Relaxed structures: I4/mmm In(101) on P-3m1 Ti2O(01-11)

7 cells of In(101) on 4 of Ti2O(01-11), with [10-1] along [1-213]; the film is strained by −0.7% and −3.0% in the plane and +3.2% along its normal. The learned potential PET-MAD placed the film on the substrate, for up to three pairs of terminations. DFT then relaxed up to 6 Å on each side of the interface, with the rest of the substrate held and the rest of the film rigid, and the same atoms of each slab alone.

The interface (In35O24Ti48), relaxed in r2SCAN+rVV10:
107
Lattice="-1.4741 5.4488 0 -10.3184 -5.4488 0 0 0 38.4" pbc="T T F"
O -10.315 -4.791 6.654
Ti -8.84 -3.376 6.744
O -8.841 0.658 6.654
O -5.893 0.658 6.654
O -2.945 0.658 6.654
Ti -7.366 2.073 6.744
Ti -4.418 2.073 6.744
Ti -1.47 2.073 6.744
Ti -10.321 -0.86 6.989
Ti -7.373 -0.86 6.989
Ti -4.425 -0.86 6.989
Ti -2.951 4.588 6.989
Ti -10.318 -4.605 8.888
Ti -8.844 0.844 8.888
Ti -5.895 0.844 8.888
Ti -2.947 0.844 8.888
O -10.32 -0.68 9.052
O -7.372 -0.68 9.052
O -4.424 -0.68 9.052
O -1.475 -0.68 9.052
Ti -8.848 -2.188 9.182
Ti -5.9 -2.188 9.182
Ti -4.426 3.261 9.182
Ti -1.478 3.261 9.182
Ti -10.318 -0.322 11.143
Ti -7.37 -0.322 11.143
Ti -4.422 -0.322 11.143
Ti -1.474 -0.322 11.143
O -8.844 -1.86 11.276
O -5.896 -1.86 11.276
O -4.422 3.589 11.276
O -1.474 3.589 11.276
Ti -10.318 -3.404 11.42
Ti -7.37 -3.404 11.42
Ti -5.896 2.044 11.42
Ti -2.948 2.044 11.42
Ti -8.844 -1.512 13.388
Ti -5.896 -1.512 13.388
Ti -2.948 -1.512 13.388
Ti -1.474 3.937 13.388
O -7.375 -3.05 13.542
O -5.898 2.399 13.536
O -2.946 2.4 13.544
O -10.32 -3.048 13.554
Ti -8.851 -4.576 13.681
Ti -7.376 0.872 13.665
Ti -4.417 0.874 13.668
Ti -1.468 0.874 13.682
Ti -5.897 2.747 15.636
Ti -10.319 -2.704 15.683
Ti -7.393 -2.709 15.655
Ti -2.945 2.749 15.658
O -8.853 -4.246 15.837
O -7.377 1.192 15.759
O -4.424 1.194 15.778
O -1.479 1.203 15.823
Ti -5.898 -0.361 15.88
Ti -2.951 -0.352 15.902
Ti -8.856 -0.349 15.907
Ti -1.48 5.104 15.921
Ti -7.352 1.404 17.79
Ti -4.436 1.423 17.832
O -5.902 -0.064 17.912
O -2.993 -0.052 17.939
O -8.826 -0.043 17.948
Ti -1.501 1.435 17.923
Ti -8.819 -3.994 17.998
O -1.508 5.429 17.951
Ti -7.361 -1.509 18.204
Ti -4.45 -1.516 18.219
Ti -10.334 -1.433 18.229
Ti -2.992 3.971 18.223
In -6.067 -3.156 20.415
In -4.484 2.586 20.456
In -1.478 2.818 20.485
In -8.823 -2.285 20.605
In -5.718 -0.171 20.796
In -10.604 0.203 20.842
In -2.189 -0.02 20.861
In -8.089 1.679 23.34
In -4.933 2.459 23.433
In -8.907 -1.478 23.515
In -1.768 3.146 23.466
In -9.778 -4.614 23.64
In -5.795 -0.674 23.697
In -2.659 0.068 23.727
In -8.431 -3.405 26.372
In -5.273 -2.627 26.372
In -10.748 -1.07 26.372
In -7.589 -0.291 26.372
In -4.43 0.487 26.372
In -1.272 1.265 26.372
In -3.588 3.601 26.372
In -10.261 -2.875 29.108
In -7.102 -2.097 29.108
In -3.944 -1.318 29.108
In -9.419 0.239 29.108
In -6.26 1.017 29.108
In -3.101 1.795 29.108
In -2.259 4.909 29.108
In -9.771 -4.669 31.869
In -8.928 -1.556 31.869
In -5.77 -0.777 31.869
In -2.611 0.001 31.869
In -8.086 1.558 31.869
In -4.927 2.336 31.869
In -1.768 3.115 31.869

The strained slab of I4/mmm In(101) alone (In35), relaxed in r2SCAN+rVV10:
35
Lattice="-1.4741 5.4488 0 -10.3184 -5.4488 0 0 0 24" pbc="T T F"
In -10.283 -2.812 6.314
In -7.125 -2.033 6.315
In -3.966 -1.255 6.315
In -9.441 0.302 6.315
In -6.282 1.081 6.315
In -3.123 1.859 6.314
In -2.281 4.973 6.315
In -9.724 -4.628 9.144
In -8.881 -1.514 9.144
In -5.723 -0.736 9.144
In -2.564 0.043 9.144
In -8.039 1.6 9.144
In -4.88 2.378 9.144
In -1.722 3.156 9.144
In -8.412 -3.294 11.984
In -5.253 -2.516 11.984
In -10.729 -0.959 11.984
In -7.57 -0.18 11.984
In -4.411 0.598 11.984
In -1.253 1.376 11.984
In -3.569 3.712 11.984
In -10.242 -2.764 14.72
In -7.083 -1.986 14.72
In -3.925 -1.207 14.72
In -9.4 0.35 14.72
In -6.241 1.128 14.72
In -3.082 1.906 14.72
In -2.24 5.02 14.72
In -9.751 -4.558 17.481
In -8.909 -1.445 17.481
In -5.75 -0.666 17.481
In -2.592 0.112 17.481
In -8.067 1.669 17.481
In -4.908 2.447 17.481
In -1.749 3.226 17.481
